Relaxed surfaces of CrTi23O48 (Cm)

Miller indices refer to the conventional cell with roughly a = 12.2 Å, b = 11.2 Å, c = 13.1 Å, beta = 107.0°. A slab's termination, or an adsorbate's site, needn't be the most stable one. Unless it was free, the lattice is the bulk crystal's, which may come from another functional.

A (001) slab (1 Cr, 48 O and 23 Ti atoms, net moment 2 μB), relaxed in r2SCAN with the first 21 atoms held:
72
Lattice="8.2732 0 0 -0.7208 8.2417 0 0 0 25.6272" pbc="T T F"
O -0.309 5.329 6.108
O 2.217 8.085 6.107
O 5.457 2.583 6.16
O 2.514 2.751 6.274
O 5.031 5.499 6.273
O -0.715 8.235 6.314
O 0.053 2.465 6.426
O 2.571 5.226 6.381
O 5.101 7.978 6.429
Ti 1.625 1.044 6.66
Ti 6.747 1.398 6.715
Ti 4.134 3.793 6.653
Ti 0.986 4.155 6.654
Ti 6.654 6.531 6.66
Ti 3.498 6.899 6.655
O 1.75 0.96 8.418
O 4.214 3.721 8.415
O 6.748 6.414 8.418
O 6.657 1.482 8.547
O 0.879 4.254 8.463
O 3.389 6.998 8.463
O 8.272 0.002 10.241
Ti 1.606 1.052 10.242
Ti 4.146 3.783 10.244
Ti 1.032 4.109 10.226
Ti 6.645 6.55 10.242
Ti 3.549 6.857 10.226
Cr 6.823 1.33 10.267
O 2.496 2.758 10.299
O 5.023 5.516 10.299
O 0.015 2.457 10.624
O 2.54 5.254 10.609
O 5.107 8.014 10.624
O 5.437 2.599 10.728
O -0.321 5.343 10.76
O 2.202 8.096 10.76
O 1.491 1.15 12.384
O 4.012 3.905 12.37
O 6.537 6.657 12.384
O 6.892 1.266 12.46
O 1.136 4.007 12.515
O 3.66 6.762 12.515
O 4.422 1.004 12.841
O 6.938 3.75 12.841
O 1.187 6.494 12.842
Ti 0.145 2.392 12.902
Ti 5.328 2.699 12.861
Ti 2.662 5.142 12.903
Ti -0.429 5.445 12.894
Ti 5.182 7.889 12.902
Ti 2.091 8.195 12.894
O 2.711 0.04 14.718
O 0.279 2.244 14.669
O 5.241 2.779 14.701
O 2.815 5.002 14.667
O 7.75 5.538 14.718
O 5.341 7.769 14.669
Ti 0.199 2.344 16.479
Ti 5.328 2.701 16.469
Ti 2.72 5.09 16.477
Ti -0.429 5.451 16.488
Ti 5.236 7.841 16.478
Ti 2.088 8.197 16.488
O 4.42 1.005 16.84
O 6.878 1.28 16.77
O 6.939 3.754 16.841
O 1.125 4.024 16.76
O 3.644 6.772 16.76
O 1.183 6.499 16.851
O 1.493 1.159 17.014
O 4.013 3.905 17.003
O 6.529 6.655 17.014

A (001) slab with H added as an adsorbate (1 Cr, 1 H, 48 O and 23 Ti atoms, net moment 3 μB), relaxed in r2SCAN with the first 21 atoms held:
73
Lattice="8.2732 0 0 -0.7208 8.2417 0 0 0 25.6272" pbc="T T F"
O 1.506 1.145 6.108
O 4.027 3.89 6.111
O 6.543 6.643 6.107
O 4.433 0.99 6.29
O 6.951 3.741 6.291
O 1.197 6.484 6.276
O 6.891 1.268 6.353
O 1.138 4.009 6.36
O 3.658 6.759 6.363
Ti 0.213 2.329 6.636
Ti 2.733 5.075 6.63
Ti -0.417 5.436 6.645
Ti 5.251 7.827 6.637
Ti 2.101 8.183 6.645
Ti 5.34 2.688 6.667
O 2.724 0.028 8.411
O 0.299 2.226 8.449
O 5.248 2.771 8.43
O 2.839 4.979 8.442
O 7.76 5.528 8.412
O 5.363 7.75 8.449
Ti 0.186 2.386 10.218
Ti 2.677 5.129 10.204
Ti -0.411 5.426 10.239
Ti 5.193 7.848 10.218
Ti 2.112 8.179 10.239
O 4.452 0.98 10.286
Ti 5.34 2.688 10.265
O 6.964 3.722 10.286
O 1.2 6.482 10.281
O 1.159 4 10.592
O 3.669 6.739 10.591
O 1.528 1.147 10.746
O 6.937 1.225 10.668
O 4.026 3.893 10.746
O 6.544 6.62 10.746
O 5.442 2.595 12.35
O -0.301 5.334 12.375
O 2.213 8.076 12.375
O 0.106 2.489 12.5
O 2.581 5.217 12.499
O 5.083 7.92 12.499
Cr 6.852 1.302 12.686
Ti 1.619 1.051 12.893
O 2.547 2.738 12.867
Ti 4.16 3.769 12.862
Ti 1.046 4.097 12.904
O 5.048 5.466 12.868
Ti 6.647 6.538 12.893
Ti 3.563 6.843 12.904
O -0.706 8.229 12.87
O 6.495 1.622 14.641
H 5.77 2.287 14.603
O 1.758 0.933 14.727
O 4.391 3.556 14.736
O 0.909 4.225 14.683
O 6.778 6.41 14.727
O 3.42 6.966 14.683
Ti 1.666 1.007 16.485
Ti 6.789 1.358 16.504
Ti 4.177 3.751 16.488
Ti 1.024 4.116 16.475
Ti 6.691 6.491 16.485
Ti 3.539 6.86 16.475
O 2.64 5.159 16.739
O 0.105 2.423 16.754
O 2.573 2.699 16.849
O 5.085 5.439 16.848
O 5.145 7.922 16.756
O -0.684 8.205 16.828
O 5.515 2.526 17.045
O -0.257 5.299 17.031
O 2.249 8.034 17.031

A (001) slab with H added as an adsorbate (1 Cr, 1 H, 48 O and 23 Ti atoms, net moment 3 μB), relaxed in r2SCAN with the first 21 atoms held:
73
Lattice="8.2732 0 0 -0.7208 8.2417 0 0 0 25.6272" pbc="T T F"
O -0.309 5.329 6.108
O 2.217 8.085 6.107
O 5.457 2.583 6.16
O 2.514 2.751 6.274
O 5.031 5.499 6.273
O -0.715 8.235 6.314
O 0.053 2.465 6.426
O 2.571 5.226 6.381
O 5.101 7.978 6.429
Ti 1.625 1.044 6.66
Ti 6.747 1.398 6.715
Ti 4.134 3.793 6.653
Ti 0.986 4.155 6.654
Ti 6.654 6.531 6.66
Ti 3.498 6.899 6.655
O 1.75 0.96 8.418
O 4.214 3.721 8.415
O 6.748 6.414 8.418
O 6.657 1.482 8.547
O 0.879 4.254 8.463
O 3.389 6.998 8.463
Ti 1.585 1.07 10.22
Ti 4.13 3.798 10.218
Ti 1.02 4.108 10.214
Ti 6.625 6.57 10.22
Ti 3.546 6.869 10.215
O 2.511 2.767 10.307
O 5.015 5.501 10.308
O -0.709 8.231 10.314
Cr 6.823 1.33 10.357
O 0.08 2.51 10.674
O 2.548 5.246 10.687
O 5.06 7.944 10.676
O 5.408 2.625 10.817
O -0.331 5.357 10.797
O 2.185 8.104 10.797
O 1.5 1.175 12.431
O 6.513 6.644 12.433
O 6.903 1.254 12.515
O 3.994 3.921 12.464
O 1.126 4.029 12.566
O 3.635 6.77 12.564
Ti 5.317 2.709 12.804
O 4.417 1.013 12.871
Ti 0.146 2.406 12.879
O 6.927 3.752 12.869
Ti 2.642 5.161 12.866
Ti -0.444 5.449 12.86
O 1.157 6.518 12.892
Ti 5.166 7.887 12.872
Ti 2.082 8.21 12.866
O 2.728 0.072 14.747
O 0.31 2.274 14.691
O 5.258 2.766 14.746
O 2.788 5.038 14.708
O 7.713 5.506 14.746
O 5.301 7.727 14.69
Ti 5.431 2.61 16.444
Ti 2.601 5.2 16.444
Ti 2.814 -0.001 16.481
Ti 0.234 2.348 16.467
Ti -0.464 5.437 16.477
Ti 5.223 7.819 16.46
O 6.891 1.262 16.723
O 1.17 4.017 16.794
O 1.163 6.507 16.791
O 3.616 6.806 16.837
O 4.415 1.045 16.86
O 6.97 3.733 16.898
O 1.498 1.169 17.064
O 6.473 6.601 17.05
O 4.181 4.094 17.159
H 4.778 4.737 17.572

A (001) slab with H added as an adsorbate (1 Cr, 1 H, 48 O and 23 Ti atoms, net moment 3 μB), relaxed in r2SCAN with the first 21 atoms held:
73
Lattice="8.2732 0 0 -0.7208 8.2417 0 0 0 25.6272" pbc="T T F"
O 1.506 1.145 6.108
O 4.027 3.89 6.111
O 6.543 6.643 6.107
O 4.433 0.99 6.29
O 6.951 3.741 6.291
O 1.197 6.484 6.276
O 6.891 1.268 6.353
O 1.138 4.009 6.36
O 3.658 6.759 6.363
Ti 0.213 2.329 6.636
Ti 2.733 5.075 6.63
Ti -0.417 5.436 6.645
Ti 5.251 7.827 6.637
Ti 2.101 8.183 6.645
Ti 5.34 2.688 6.667
O 2.724 0.028 8.411
O 0.299 2.226 8.449
O 5.248 2.771 8.43
O 2.839 4.979 8.442
O 7.76 5.528 8.412
O 5.363 7.75 8.449
Ti 0.174 2.38 10.219
Ti 2.677 5.128 10.203
Ti -0.408 5.425 10.236
Ti 5.197 7.861 10.219
Ti 2.113 8.176 10.236
O 4.448 0.979 10.284
Ti 5.342 2.686 10.269
O 6.964 3.725 10.284
O 1.2 6.481 10.279
O 1.157 3.998 10.598
O 3.67 6.74 10.598
O 1.524 1.138 10.749
O 6.928 1.233 10.655
O 4.023 3.895 10.738
O 6.552 6.625 10.75
O 5.436 2.6 12.349
O -0.294 5.334 12.379
O 2.213 8.07 12.379
O 0.104 2.485 12.491
O 2.577 5.22 12.505
O 5.086 7.921 12.491
Cr 6.838 1.315 12.74
O 2.539 2.722 12.85
O 5.062 5.475 12.85
Ti 1.615 1.043 12.874
Ti 4.16 3.769 12.854
Ti 1.047 4.082 12.888
Ti 6.655 6.542 12.874
Ti 3.577 6.843 12.888
O -0.695 8.218 12.868
O 6.629 1.507 14.605
O 1.788 0.904 14.743
O 4.199 3.734 14.713
O 0.881 4.176 14.69
O 6.808 6.382 14.743
O 3.469 7.001 14.69
Ti 6.653 1.484 16.318
Ti 1.771 1.042 16.479
Ti 4.107 3.818 16.452
Ti 1.008 4.052 16.46
Ti 6.669 6.387 16.479
Ti 3.604 6.885 16.46
O 0.125 2.198 16.721
O 2.553 5.242 16.725
O 5.374 7.926 16.721
O 2.538 2.742 16.884
O 5.042 5.475 16.884
O 5.401 2.632 16.974
O -0.343 5.103 17.069
O -0.209 7.773 17.116
O 2.439 8.139 17.068
H 0.452 7.167 17.48

A (001) slab with H added as an adsorbate (1 Cr, 1 H, 48 O and 23 Ti atoms, net moment 3 μB), relaxed in r2SCAN with the first 21 atoms held:
73
Lattice="8.2732 0 0 -0.7208 8.2417 0 0 0 25.6272" pbc="T T F"
O 1.506 1.145 6.108
O 4.027 3.89 6.111
O 6.543 6.643 6.107
O 4.433 0.99 6.29
O 6.951 3.741 6.291
O 1.197 6.484 6.276
O 6.891 1.268 6.353
O 1.138 4.009 6.36
O 3.658 6.759 6.363
Ti 0.213 2.329 6.636
Ti 2.733 5.075 6.63
Ti -0.417 5.436 6.645
Ti 5.251 7.827 6.637
Ti 2.101 8.183 6.645
Ti 5.34 2.688 6.667
O 2.724 0.028 8.411
O 0.299 2.226 8.449
O 5.248 2.771 8.43
O 2.839 4.979 8.442
O 7.76 5.528 8.412
O 5.363 7.75 8.449
Ti 0.174 2.38 10.218
Ti 2.677 5.126 10.203
Ti -0.407 5.424 10.235
Ti 5.195 7.864 10.216
Ti 2.112 8.176 10.235
O 4.451 0.979 10.281
Ti 5.344 2.685 10.271
O 6.962 3.726 10.286
O 1.202 6.479 10.276
O 1.153 3.999 10.599
O 3.678 6.735 10.595
O 1.527 1.146 10.736
O 6.926 1.237 10.674
O 4.023 3.888 10.744
O 6.548 6.625 10.746
O 5.437 2.594 12.369
O -0.299 5.335 12.375
O 2.226 8.068 12.354
O 0.102 2.493 12.516
O 2.571 5.221 12.492
O 5.083 7.923 12.509
Cr 6.846 1.314 12.758
O 2.528 2.739 12.842
O -0.692 8.223 12.836
Ti 1.624 1.042 12.868
Ti 4.159 3.764 12.857
Ti 1.043 4.092 12.896
O 5.059 5.467 12.86
Ti 6.65 6.553 12.855
Ti 3.57 6.835 12.881
O 1.855 0.851 14.683
O 6.701 1.49 14.665
O 4.17 3.68 14.724
O 0.875 4.264 14.707
O 6.789 6.466 14.721
O 3.417 6.931 14.685
Ti 1.773 0.899 16.442
Ti 6.66 1.387 16.369
Ti 6.666 6.598 16.448
Ti 4.076 3.754 16.457
Ti 0.993 4.267 16.479
Ti 3.593 6.819 16.451
O 0.041 0.215 16.759
O 2.277 2.699 16.789
O 2.609 5.182 16.844
O 5.093 5.435 16.779
O 5.142 7.917 16.771
O 5.26 2.504 17.008
O 7.889 2.892 17.079
O -0.237 5.529 17.062
O 2.309 8.001 17.061
H 7.222 3.457 17.491

A (001) slab with H added as an adsorbate (1 Cr, 1 H, 48 O and 23 Ti atoms, net moment 3 μB), relaxed in r2SCAN with the first 21 atoms held:
73
Lattice="8.2732 0 0 -0.7208 8.2417 0 0 0 25.6272" pbc="T T F"
O 1.506 1.145 6.108
O 4.027 3.89 6.111
O 6.543 6.643 6.107
O 4.433 0.99 6.29
O 6.951 3.741 6.291
O 1.197 6.484 6.276
O 6.891 1.268 6.353
O 1.138 4.009 6.36
O 3.658 6.759 6.363
Ti 0.213 2.329 6.636
Ti 2.733 5.075 6.63
Ti -0.417 5.436 6.645
Ti 5.251 7.827 6.637
Ti 2.101 8.183 6.645
Ti 5.34 2.688 6.667
O 2.724 0.028 8.411
O 0.299 2.226 8.449
O 5.248 2.771 8.43
O 2.839 4.979 8.442
O 7.76 5.528 8.412
O 5.363 7.75 8.449
Ti 0.176 2.382 10.218
Ti 2.677 5.129 10.204
Ti -0.409 5.425 10.235
Ti 5.194 7.859 10.218
Ti 2.112 8.177 10.236
O 4.45 0.981 10.284
Ti 5.346 2.683 10.268
O 6.962 3.724 10.284
O 1.2 6.481 10.277
O 1.156 3.999 10.593
O 3.67 6.741 10.59
O 1.527 1.145 10.74
O 6.927 1.234 10.667
O 4.028 3.89 10.744
O 6.545 6.622 10.742
O 5.444 2.592 12.376
O -0.303 5.329 12.371
O 2.217 8.079 12.368
O 0.108 2.484 12.497
O 2.568 5.227 12.491
O 5.087 7.918 12.499
Cr 6.856 1.3 12.74
O 2.543 2.74 12.839
Ti 4.166 3.764 12.845
O 5.044 5.47 12.837
Ti 1.619 1.051 12.871
Ti 1.047 4.092 12.889
Ti 6.644 6.539 12.867
Ti 3.565 6.843 12.893
O -0.684 8.207 12.85
O 6.729 1.432 14.645
O 1.794 0.964 14.719
O 4.219 3.718 14.735
O 0.886 4.225 14.684
O 6.735 6.377 14.721
O 3.414 6.99 14.683
Ti 6.875 1.294 16.331
Ti 4.049 3.875 16.446
Ti 1.675 1.039 16.463
Ti 0.979 4.129 16.462
Ti 6.654 6.505 16.459
Ti 3.528 6.924 16.467
O 2.583 5.212 16.728
O 5.115 7.972 16.746
O -0.669 8.193 16.728
O 0.134 2.437 16.787
O 2.594 2.724 16.858
O 5.034 5.502 16.892
O -0.355 5.252 17.042
O 5.644 2.773 17.093
O 2.238 8.077 17.055
H 6.256 3.414 17.485

A (001) slab with H added as an adsorbate (1 Cr, 1 H, 48 O and 23 Ti atoms, net moment 3 μB), relaxed in r2SCAN with the first 21 atoms held:
73
Lattice="8.2732 0 0 -0.7208 8.2417 0 0 0 25.6272" pbc="T T F"
O 1.506 1.145 6.108
O 4.027 3.89 6.111
O 6.543 6.643 6.107
O 4.433 0.99 6.29
O 6.951 3.741 6.291
O 1.197 6.484 6.276
O 6.891 1.268 6.353
O 1.138 4.009 6.36
O 3.658 6.759 6.363
Ti 0.213 2.329 6.636
Ti 2.733 5.075 6.63
Ti -0.417 5.436 6.645
Ti 5.251 7.827 6.637
Ti 2.101 8.183 6.645
Ti 5.34 2.688 6.667
O 2.724 0.028 8.411
O 0.299 2.226 8.449
O 5.248 2.771 8.43
O 2.839 4.979 8.442
O 7.76 5.528 8.412
O 5.363 7.75 8.449
Ti 0.17 2.385 10.216
Ti 2.679 5.122 10.205
Ti -0.408 5.426 10.236
Ti 5.198 7.862 10.218
Ti 2.114 8.174 10.234
O 4.448 0.98 10.284
Ti 5.341 2.686 10.271
O 6.963 3.724 10.283
O 1.201 6.483 10.279
O 1.156 3.998 10.59
O 3.669 6.742 10.6
O 1.526 1.144 10.745
O 6.928 1.233 10.666
O 4.03 3.893 10.738
O 6.543 6.619 10.741
O 5.441 2.591 12.363
O -0.299 5.332 12.368
O 2.217 8.077 12.385
O 0.099 2.492 12.511
O 2.578 5.222 12.481
O 5.085 7.915 12.495
Cr 6.846 1.302 12.748
Ti 1.611 1.056 12.85
O 2.535 2.735 12.829
O -0.686 8.215 12.836
Ti 4.166 3.758 12.869
Ti 1.05 4.097 12.895
O 5.053 5.469 12.858
Ti 6.652 6.542 12.871
Ti 3.573 6.834 12.874
O 6.673 1.403 14.642
O 1.752 0.977 14.725
O 4.203 3.668 14.723
O 0.934 4.284 14.683
O 6.793 6.415 14.72
O 3.424 6.948 14.689
Ti 6.75 1.358 16.346
Ti 1.533 1.137 16.436
Ti 3.63 6.779 16.437
Ti 4.153 3.73 16.47
Ti 1.003 4.178 16.469
Ti 6.703 6.525 16.463
O 0.086 2.46 16.678
O 2.558 5.281 16.803
O 5.056 5.445 16.781
O 5.167 7.895 16.792
O -0.621 8.196 16.797
O 2.517 2.777 16.897
O 5.384 2.487 16.984
O 3.155 0.048 17.136
O -0.308 5.304 17.061
H 3.78 0.728 17.442
